Relaxed structures: P42/nmc ZrO2(001) on Pa-3 RuS2(100)

5 cells of ZrO2(001) on 2 of RuS2(100), with [2-10] along [011]; the film is strained by −1.2% and −1.2% in the plane and +0.7% along its normal. The learned potential PET-MAD placed the film on the substrate, for up to three pairs of terminations. DFT then relaxed up to 6 Å on each side of the interface, with the rest of the substrate held and the rest of the film rigid, and the same atoms of each slab alone.

The interface (70 O, 32 Ru, 64 S and 35 Zr atoms), relaxed in r2SCAN+rVV10:
201
Lattice="5.6178 5.6178 0 -5.6178 5.6178 0 0 0 53.76" pbc="T T F"
S -2.177 3.375 6.823
S -0.63 6.182 6.819
S 4.988 6.182 6.819
S -2.177 8.993 6.823
Ru -0.032 2.696 7.521
Ru -2.772 5.503 7.523
Ru 2.845 5.503 7.523
Ru -0.032 8.313 7.521
S 0.631 4.908 8.027
S -3.439 7.717 8.026
S 2.179 7.717 8.026
S 0.631 10.526 8.027
S -0.623 2.156 9.59
S -2.183 4.965 9.594
S 3.435 4.965 9.594
S -0.623 7.774 9.59
Ru -2.794 2.804 10.234
Ru -0.011 5.613 10.234
Ru 5.607 5.613 10.234
Ru -2.794 8.422 10.234
S 0.641 3.44 10.873
S -3.448 6.249 10.875
S 2.17 6.249 10.875
S 0.641 9.058 10.873
S -0.629 0.629 12.417
S -2.18 3.438 12.417
S 3.438 3.438 12.417
S -0.629 6.247 12.417
Ru 0 2.809 13.046
Ru -2.809 5.618 13.046
Ru 2.809 5.618 13.046
Ru 0 8.427 13.046
S 2.18 2.18 13.675
S -4.989 4.989 13.675
S 0.629 4.989 13.675
S 2.18 7.798 13.675
S -0.629 2.18 15.226
S -2.18 4.989 15.226
S 3.438 4.989 15.226
S -0.629 7.798 15.226
Ru 0 0 15.855
Ru -2.809 2.809 15.855
Ru 2.809 2.809 15.855
Ru 0 5.618 15.855
S 0.629 3.438 16.484
S -3.438 6.247 16.484
S 2.18 6.247 16.484
S 0.629 9.055 16.484
S -0.629 0.629 18.035
S -2.18 3.438 18.035
S 3.438 3.438 18.035
S -0.629 6.247 18.035
Ru 0 2.809 18.664
Ru -2.809 5.618 18.664
Ru 2.809 5.618 18.664
Ru 0 8.427 18.664
S 2.18 2.18 19.293
S -4.989 4.989 19.293
S 0.629 4.989 19.293
S 2.18 7.798 19.293
S -0.629 2.18 20.844
S -2.18 4.989 20.844
S 3.438 4.989 20.844
S -0.629 7.798 20.844
Ru 0 0 21.473
Ru -2.809 2.809 21.473
Ru 2.809 2.809 21.473
Ru 0 5.618 21.473
S 0.629 3.438 22.101
S -3.438 6.247 22.101
S 2.18 6.247 22.101
S 0.629 9.055 22.101
S -0.635 6.243 23.641
S 4.98 6.246 23.648
S -2.172 9.059 23.631
S -2.179 3.436 23.658
Ru 0 2.8 24.285
Ru -2.804 5.613 24.285
Ru 2.804 5.606 24.28
Ru -0.001 8.419 24.268
S 2.186 2.194 24.901
S 0.62 4.971 24.915
S 2.184 7.788 24.937
S 0.624 10.609 24.921
S -0.63 7.738 26.418
S -0.623 2.13 26.476
S -2.145 4.936 26.483
S 3.415 4.917 26.458
Ru 0.053 5.597 27.04
Ru -2.83 8.316 27.028
Ru -0.055 11.142 27.03
Ru 2.866 8.362 27.055
S -3.53 6.202 27.557
S 0.597 8.99 27.607
S 0.73 3.447 27.684
S 2.2 6.225 27.661
O -1.636 3.255 29.076
O -0.095 6.42 29.09
O 4.431 5.48 29.168
O -2.458 8.014 29.19
O -4.089 4.338 29.644
Zr -0.377 4.677 29.978
Zr 0.733 8.162 30.08
Zr -1.422 1.6 30.18
Zr 3.296 4.045 30.168
Zr -3.516 6.15 30.199
O 0.449 1.457 30.875
O 1.438 4.475 30.907
O -1.84 5.554 31.148
O 2.44 7.787 31.136
O -0.657 9.055 31.253
O -0.862 3.31 31.721
O 3.724 5.669 31.754
O 0.293 6.735 31.76
O -2.96 7.908 31.764
O -4.092 4.955 32.02
Zr 0.899 2.762 32.718
Zr -2.501 3.963 32.777
Zr 1.966 6.214 32.764
Zr -1.357 7.247 32.793
Zr -0.269 10.596 32.878
O 1.423 4.47 33.714
O 0.236 1.145 33.776
O 2.528 7.877 33.804
O -1.947 5.607 33.863
O -0.841 8.925 33.883
O -0.853 3.368 34.369
O -4.255 4.477 34.427
O 3.655 5.588 34.375
O 0.335 6.695 34.365
O -3.125 7.846 34.373
Zr -1.395 1.657 35.414
Zr 3.099 3.904 35.414
Zr -0.272 5.028 35.414
Zr -3.642 6.151 35.414
Zr 0.852 8.398 35.414
O 0.291 1.097 36.468
O 1.415 4.468 36.468
O -1.956 5.592 36.468
O 2.538 7.839 36.468
O -0.832 8.962 36.468
O -0.832 3.344 36.979
O -4.203 4.468 36.979
O 3.662 5.591 36.979
O 0.292 6.715 36.979
O -3.079 7.838 36.979
Zr 0.851 2.78 38.032
Zr -2.519 3.903 38.032
Zr 1.975 6.151 38.032
Zr -1.396 7.274 38.032
Zr -0.272 10.645 38.032
O 0.289 1.096 39.086
O 1.413 4.466 39.086
O -1.958 5.59 39.086
O 2.537 7.837 39.086
O -0.834 8.961 39.086
O -0.835 3.343 39.596
O -4.205 4.466 39.596
O 3.659 5.59 39.596
O 0.289 6.713 39.596
O -3.082 7.837 39.596
Zr -1.395 1.657 40.649
Zr 3.099 3.904 40.649
Zr -0.272 5.028 40.649
Zr -3.642 6.151 40.649
Zr 0.852 8.398 40.649
O 0.292 1.101 41.672
O 1.416 4.471 41.672
O -1.955 5.595 41.672
O 2.539 7.842 41.672
O -0.832 8.966 41.672
O -0.834 3.346 42.261
O -4.205 4.47 42.261
O 3.66 5.593 42.261
O 0.289 6.717 42.261
O -3.081 7.84 42.261
Zr 0.845 2.773 43.281
Zr -2.526 3.897 43.281
Zr 1.969 6.144 43.281
Zr -1.402 7.267 43.281
Zr -0.278 10.638 43.281
O 0.301 1.084 44.27
O 1.425 4.455 44.27
O -1.946 5.578 44.27
O 2.549 7.825 44.27
O -0.822 8.949 44.27
O -0.819 3.329 44.981
O -4.19 4.453 44.981
O 3.675 5.576 44.981
O 0.304 6.7 44.981
O -3.066 7.823 44.981
Zr -1.381 1.644 45.938
Zr 3.113 3.891 45.938
Zr -0.257 5.014 45.938
Zr -3.628 6.138 45.938
Zr 0.866 8.385 45.938
O 0.304 1.081 46.904
O 1.427 4.452 46.904
O -1.944 5.576 46.904
O 2.551 7.823 46.904
O -0.82 8.946 46.904

The strained slab of P42/nmc ZrO2(001) alone (70 O and 35 Zr atoms), relaxed in r2SCAN+rVV10:
105
Lattice="5.6178 5.6178 0 -5.6178 5.6178 0 0 0 32" pbc="T T F"
O -0.825 3.352 7.134
O -4.196 4.475 7.134
O 3.669 5.599 7.134
O 0.298 6.722 7.134
O -3.073 7.846 7.134
Zr -1.387 1.665 8.092
Zr 3.108 3.913 8.092
Zr -0.263 5.036 8.092
Zr -3.634 6.16 8.092
Zr 0.861 8.407 8.092
O 0.299 1.105 9.05
O 1.423 4.476 9.05
O -1.948 5.6 9.05
O 2.547 7.847 9.05
O -0.824 8.97 9.05
O -0.824 3.352 9.76
O -4.195 4.476 9.76
O 3.67 5.6 9.76
O 0.299 6.723 9.76
O -3.071 7.847 9.76
Zr 0.86 2.786 10.752
Zr -2.511 3.91 10.752
Zr 1.984 6.157 10.752
Zr -1.387 7.281 10.752
Zr -0.264 10.651 10.752
O 0.298 1.101 11.771
O 1.421 4.472 11.771
O -1.949 5.596 11.771
O 2.545 7.843 11.771
O -0.826 8.967 11.771
O -0.826 3.348 12.354
O -4.197 4.472 12.354
O 3.668 5.596 12.354
O 0.297 6.719 12.354
O -3.073 7.843 12.354
Zr -1.387 1.662 13.383
Zr 3.107 3.909 13.383
Zr -0.263 5.033 13.383
Zr -3.634 6.157 13.383
Zr 0.86 8.404 13.383
O 0.299 1.103 14.437
O 1.423 4.473 14.437
O -1.948 5.597 14.437
O 2.546 7.844 14.437
O -0.824 8.968 14.437
O -0.824 3.349 14.948
O -4.194 4.473 14.948
O 3.67 5.596 14.948
O 0.3 6.72 14.948
O -3.071 7.844 14.948
Zr 0.86 2.785 16.001
Zr -2.511 3.909 16.001
Zr 1.983 6.156 16.001
Zr -1.387 7.279 16.001
Zr -0.264 10.65 16.001
O 0.298 1.101 17.055
O 1.421 4.472 17.055
O -1.949 5.595 17.055
O 2.545 7.843 17.055
O -0.826 8.966 17.055
O -0.827 3.348 17.564
O -4.197 4.472 17.564
O 3.668 5.595 17.564
O 0.297 6.719 17.564
O -3.074 7.842 17.564
Zr -1.387 1.662 18.617
Zr 3.107 3.909 18.617
Zr -0.263 5.033 18.617
Zr -3.634 6.157 18.617
Zr 0.86 8.404 18.617
O 0.3 1.106 19.641
O 1.424 4.477 19.641
O -1.947 5.6 19.641
O 2.547 7.847 19.641
O -0.823 8.971 19.641
O -0.826 3.351 20.23
O -4.197 4.475 20.23
O 3.668 5.598 20.23
O 0.297 6.722 20.23
O -3.073 7.845 20.23
Zr 0.854 2.778 21.25
Zr -2.517 3.902 21.25
Zr 1.977 6.149 21.25
Zr -1.394 7.273 21.25
Zr -0.27 10.643 21.25
O 0.31 1.089 22.238
O 1.433 4.46 22.238
O -1.937 5.584 22.238
O 2.557 7.831 22.238
O -0.814 8.954 22.238
O -0.811 3.334 22.95
O -4.182 4.458 22.95
O 3.683 5.582 22.95
O 0.313 6.705 22.95
O -3.058 7.829 22.95
Zr -1.373 1.649 23.906
Zr 3.122 3.896 23.906
Zr -0.249 5.02 23.906
Zr -3.62 6.143 23.906
Zr 0.874 8.39 23.906
O 0.312 1.087 24.872
O 1.435 4.457 24.872
O -1.935 5.581 24.872
O 2.559 7.828 24.872
O -0.812 8.952 24.872
